Relaxed structures: Pd(001) on W-ended WC(0001) (tungsten carbide structure)

The metal film is strained to fit the substrate, and the learned potential PET-MAD placed it. DFT then relaxed the substrate's upper half and the film's two nearest planes, with the rest of the film rigid.

The strained film alone (48 Pd atoms), relaxed in r2SCAN+rVV10:
48
Lattice="-4.36 7.5518 0 -7.2667 -7.5518 0 0 0 26.2154" pbc="T T F"
Pd -7.376 -5.419 14.789
Pd -9.426 -3.515 14.772
Pd -5.538 -3.545 14.773
Pd -7.598 -1.639 14.779
Pd -3.766 -1.626 14.784
Pd -9.698 0.214 14.781
Pd -5.779 0.243 14.787
Pd -1.932 0.249 14.771
Pd -7.87 2.087 14.774
Pd -3.99 2.157 14.777
Pd -6.092 4.01 14.79
Pd -4.26 5.887 14.768
Pd -7.492 -3.533 16.746
Pd -3.625 -3.542 16.749
Pd -9.56 -1.653 16.748
Pd -2.048 2.14 16.75
Pd -4.118 4.021 16.743
Pd -7.263 -7.317 16.751
Pd -5.439 -5.434 16.752
Pd -5.678 -1.648 16.755
Pd -1.819 -1.644 16.752
Pd -7.742 0.236 16.75
Pd -3.865 0.255 16.755
Pd -5.932 2.131 16.762
Pd -7.376 -5.424 18.735
Pd -9.435 -3.536 18.735
Pd -5.56 -3.536 18.735
Pd -7.619 -1.648 18.735
Pd -3.743 -1.648 18.735
Pd -9.678 0.24 18.735
Pd -5.802 0.24 18.735
Pd -1.926 0.24 18.735
Pd -7.861 2.128 18.735
Pd -3.985 2.128 18.735
Pd -6.044 4.016 18.735
Pd -4.228 5.904 18.735
Pd -7.255 -7.312 20.68
Pd -5.439 -5.424 20.68
Pd -7.498 -3.536 20.68
Pd -3.622 -3.536 20.68
Pd -9.556 -1.648 20.68
Pd -5.681 -1.648 20.68
Pd -1.805 -1.648 20.68
Pd -7.74 0.24 20.68
Pd -3.864 0.24 20.68
Pd -5.923 2.128 20.68
Pd -2.048 2.128 20.68
Pd -4.106 4.016 20.68

The substrate's slab alone (36 C and 36 W atoms), relaxed in r2SCAN+rVV10:
72
Lattice="-4.36 7.5518 0 -7.2667 -7.5518 0 0 0 26.2154" pbc="T T F"
C -7.273 -4.195 5.5
C -4.367 -4.195 5.5
C -8.727 -1.677 5.5
C -5.82 -1.677 5.5
C -2.913 -1.677 5.5
C -10.18 0.84 5.5
C -7.273 0.84 5.5
C -4.367 0.84 5.5
C -1.46 0.84 5.5
C -5.82 3.357 5.5
C -2.913 3.357 5.5
C -4.367 5.874 5.5
W -5.817 -5.033 6.59
W -7.27 -2.516 6.59
W -4.363 -2.516 6.59
W -8.723 0.001 6.59
W -5.817 0.001 6.59
W -2.91 0.001 6.59
W -0.003 0.001 6.59
W -7.27 2.518 6.59
W -4.363 2.518 6.59
W -1.457 2.518 6.59
W -5.817 5.036 6.59
W -2.91 5.036 6.59
C -7.267 -4.196 8.089
C -4.36 -4.196 8.089
C -8.72 -1.678 8.089
C -5.813 -1.678 8.089
C -2.907 -1.678 8.089
C -10.173 0.839 8.089
C -7.267 0.839 8.089
C -4.36 0.839 8.089
C -1.453 0.839 8.089
C -5.813 3.356 8.089
C -2.907 3.356 8.089
C -4.36 5.874 8.089
W -5.814 -5.035 9.46
W -7.267 -2.518 9.46
W -4.361 -2.518 9.46
W -8.721 0 9.46
W -5.814 0 9.46
W -2.907 0 9.46
W -0.001 0 9.46
W -7.267 2.517 9.46
W -4.361 2.517 9.46
W -1.454 2.517 9.46
W -5.814 5.034 9.46
W -2.907 5.034 9.46
C -7.268 -4.196 10.905
C -4.362 -4.196 10.905
C -8.722 -1.679 10.905
C -5.815 -1.679 10.905
C -2.908 -1.679 10.905
C -10.175 0.838 10.905
C -7.269 0.838 10.905
C -4.362 0.838 10.905
C -1.455 0.838 10.905
C -5.815 3.355 10.905
C -2.909 3.355 10.905
C -4.362 5.873 10.905
W -5.814 -5.035 12.259
W -7.268 -2.517 12.259
W -4.361 -2.517 12.259
W -8.721 0 12.259
W -5.814 0 12.259
W -2.908 0 12.259
W -0.001 0 12.259
W -7.268 2.517 12.259
W -4.361 2.517 12.259
W -1.454 2.517 12.259
W -5.814 5.034 12.259
W -2.908 5.034 12.259

The strained film alone (48 Pd atoms), relaxed in r2SCAN+rVV10:
48
Lattice="-4.36 7.5518 0 -7.2667 -7.5518 0 0 0 26.2154" pbc="T T F"
Pd -7.355 -5.401 14.521
Pd -9.413 -3.513 14.521
Pd -5.538 -3.513 14.521
Pd -7.597 -1.625 14.521
Pd -3.721 -1.625 14.521
Pd -9.656 0.263 14.521
Pd -5.78 0.263 14.521
Pd -1.905 0.263 14.521
Pd -7.839 2.151 14.521
Pd -3.963 2.151 14.521
Pd -6.022 4.039 14.521
Pd -4.206 5.927 14.521
Pd -7.233 -7.288 16.493
Pd -5.416 -5.4 16.493
Pd -7.475 -3.512 16.493
Pd -3.599 -3.512 16.493
Pd -9.534 -1.624 16.493
Pd -5.658 -1.624 16.493
Pd -1.783 -1.624 16.493
Pd -7.717 0.264 16.493
Pd -3.842 0.264 16.493
Pd -5.9 2.152 16.493
Pd -2.025 2.151 16.493
Pd -4.084 4.039 16.493
Pd -7.352 -5.399 18.477
Pd -9.411 -3.511 18.477
Pd -5.536 -3.511 18.477
Pd -7.595 -1.623 18.477
Pd -3.719 -1.623 18.477
Pd -9.653 0.265 18.477
Pd -5.778 0.265 18.477
Pd -1.902 0.265 18.477
Pd -7.837 2.153 18.477
Pd -3.961 2.153 18.477
Pd -6.02 4.041 18.477
Pd -4.203 5.929 18.477
Pd -7.231 -7.287 20.423
Pd -5.415 -5.399 20.423
Pd -7.473 -3.511 20.423
Pd -3.598 -3.511 20.423
Pd -9.532 -1.623 20.423
Pd -5.657 -1.623 20.423
Pd -1.781 -1.623 20.423
Pd -7.716 0.265 20.423
Pd -3.84 0.265 20.423
Pd -5.899 2.153 20.423
Pd -2.023 2.153 20.423
Pd -4.082 4.041 20.423
